Relaxed crystal structures

La3Mn2N5 (Immm), relaxed in r2SCAN:
{"group": "Immm", "cell": {"a": 3.563, "b": 3.934, "c": 20.832}, "sites": [["La", "2a", 0, 0, 0], ["La", "4i", 0, 0, 0.187], ["Mn", "4i", 0, 0, 0.4044], ["N", "2c", 0.5, 0.5, 0], ["N", "4i", 0, 0, 0.3087], ["N", "4j", 0.5, 0, 0.0966]]}

ZnMnN2 (I-42d), relaxed in r2SCAN:
{"group": "I-42d", "cell": {"a": 4.488, "c": 8.921}, "sites": [["Mn", "4a", 0, 0, 0], ["Zn", "4b", 0, 0, 0.5], ["N", "8d", 0.2192, 0.25, 0.125]]}

Co3MnN4 (I-42m), relaxed in r2SCAN:
{"group": "I-42m", "cell": {"a": 4.291, "c": 8.603}, "sites": [["Mn", "2a", 0, 0, 0], ["Co", "2b", 0, 0, 0.5], ["Co", "4d", 0, 0.5, 0.25], ["N", "8i", 0.2413, 0.2413, 0.1215]]}

CoMnN2 (P-4m2), relaxed in r2SCAN:
{"group": "P-4m2", "cell": {"a": 3.128, "c": 4.185}, "sites": [["Mn", "1a", 0, 0, 0], ["Co", "1c", 0.5, 0.5, 0.5], ["N", "2g", 0, 0.5, 0.2379]]}

Ti4MnN2 (I4/mmm), relaxed in r2SCAN:
{"group": "I4/mmm", "cell": {"a": 3.004, "c": 18.13}, "sites": [["Mn", "2a", 0, 0, 0], ["Ti", "4e", 0, 0, 0.423], ["Ti", "4e", 0, 0, 0.1959], ["N", "4e", 0, 0, 0.3101]]}

Zr4MnN2 (I4/mmm), relaxed in r2SCAN:
{"group": "I4/mmm", "cell": {"a": 3.245, "c": 21.038}, "sites": [["Mn", "2a", 0, 0, 0], ["Zr", "4e", 0, 0, 0.4134], ["Zr", "4e", 0, 0, 0.1984], ["N", "4e", 0, 0, 0.3055]]}

Ti5Mn2N2 (I4/mmm), relaxed in r2SCAN:
{"group": "I4/mmm", "cell": {"a": 3.007, "c": 24.052}, "sites": [["Ti", "2a", 0, 0, 0], ["Mn", "4e", 0, 0, 0.4357], ["Ti", "4e", 0, 0, 0.1191], ["Ti", "4e", 0, 0, 0.2909], ["N", "4e", 0, 0, 0.2051]]}

Ti5Mn3N (P4/mmm), relaxed in r2SCAN:
{"group": "P4/mmm", "cell": {"a": 3.018, "c": 13.021}, "sites": [["N", "1a", 0, 0, 0], ["Ti", "1c", 0.5, 0.5, 0], ["Ti", "2g", 0, 0, 0.159], ["Mn", "2h", 0.5, 0.5, 0.2625], ["Ti", "2g", 0, 0, 0.3759], ["Mn", "1d", 0.5, 0.5, 0.5]]}
